Relaxed surfaces of Hf (P63/mmc)

Miller indices refer to the conventional cell with roughly a = 3.2 Å, c = 5.0 Å. A slab's termination, or an adsorbate's site, needn't be the most stable one. Unless it was free, the lattice is the bulk crystal's, which may come from another functional.

A (10-10) slab (Hf12), relaxed in r2SCAN:
12
Lattice="3.1982 0 0 0 5.0473 0 0 0 29.7718" pbc="T T F"
Hf 1.599 3.785 7.606
Hf 0 1.262 8.474
Hf 0 3.785 10.26
Hf 1.599 1.262 11.191
Hf 1.599 3.785 13.031
Hf 0 1.262 13.958
Hf 0 3.785 15.814
Hf 1.599 1.262 16.74
Hf 1.599 3.785 18.581
Hf 0 1.262 19.512
Hf 0 3.785 21.297
Hf 1.599 1.262 22.165

A (11-21) slab (Hf20), relaxed in r2SCAN:
20
Lattice="5.5394 0 0 2.7697 5.2945 0 0 0 29.482" pbc="T T F"
Hf 1.764 1.328 7.733
Hf 3.813 3.507 8.361
Hf 4.683 0.696 8.988
Hf 6.415 3.165 9.832
Hf 1.803 0.255 10.508
Hf 3.707 2.632 11.281
Hf 7.379 5.041 12.08
Hf 6.466 2.157 12.847
Hf 4.612 4.56 13.582
Hf 3.698 1.681 14.358
Hf 7.381 4.078 15.124
Hf 0.927 1.199 15.9
Hf 4.613 3.602 16.635
Hf 3.699 0.718 17.402
Hf 1.832 3.127 18.201
Hf 0.967 0.21 18.974
Hf 4.664 2.595 19.65
Hf 6.396 5.063 20.494
Hf 1.727 2.252 21.121
Hf 3.775 4.432 21.749

A (21-30) slab (Hf30), relaxed in r2SCAN:
30
Lattice="5.0473 0 0 0 8.4616 0 0 0 30.0049" pbc="T T F"
Hf 1.262 6.722 7.693
Hf 3.785 4.703 8.022
Hf 1.262 1.166 8.591
Hf 3.785 7.82 8.936
Hf 1.262 4.207 9.65
Hf 3.785 2.457 9.957
Hf 1.262 7.284 10.655
Hf 3.785 5.447 10.981
Hf 1.262 1.789 11.664
Hf 3.785 8.437 12.039
Hf 1.262 4.835 12.726
Hf 3.785 3.011 13.064
Hf 1.262 7.858 13.785
Hf 3.785 6.036 14.123
Hf 1.262 2.422 14.825
Hf 3.785 0.6 15.18
Hf 1.262 5.448 15.882
Hf 3.785 3.625 16.22
Hf 1.262 0.011 16.941
Hf 3.785 6.648 17.279
Hf 1.262 3.046 17.966
Hf 3.785 1.233 18.341
Hf 1.262 6.037 19.024
Hf 3.785 4.199 19.35
Hf 1.262 0.565 20.048
Hf 3.785 7.277 20.355
Hf 1.262 3.663 21.069
Hf 3.785 1.856 21.414
Hf 1.262 6.78 21.983
Hf 3.785 4.761 22.312

A (20-21) slab (Hf24), relaxed in r2SCAN:
24
Lattice="3.1982 0 0 1.5991 10.4676 0 0 0 29.9131" pbc="T T F"
Hf 1.599 0.854 7.651
Hf 1.599 8.797 7.798
Hf 1.599 5.825 8.882
Hf 3.198 3.125 9.143
Hf 3.198 0.247 10.204
Hf 3.198 8.056 10.337
Hf 3.198 5.124 11.454
Hf 1.599 2.44 11.757
Hf 3.198 9.964 12.841
Hf 1.599 7.28 13.05
Hf 1.599 4.381 14.174
Hf 3.198 1.7 14.4
Hf 1.599 9.238 15.513
Hf 3.198 6.557 15.739
Hf 3.198 3.658 16.863
Hf 1.599 0.974 17.072
Hf 3.198 8.498 18.156
Hf 1.599 5.814 18.46
Hf 1.599 2.882 19.576
Hf 3.198 0.223 19.709
Hf 1.599 7.813 20.771
Hf 3.198 5.113 21.031
Hf 3.198 2.14 22.115
Hf 3.198 10.084 22.262
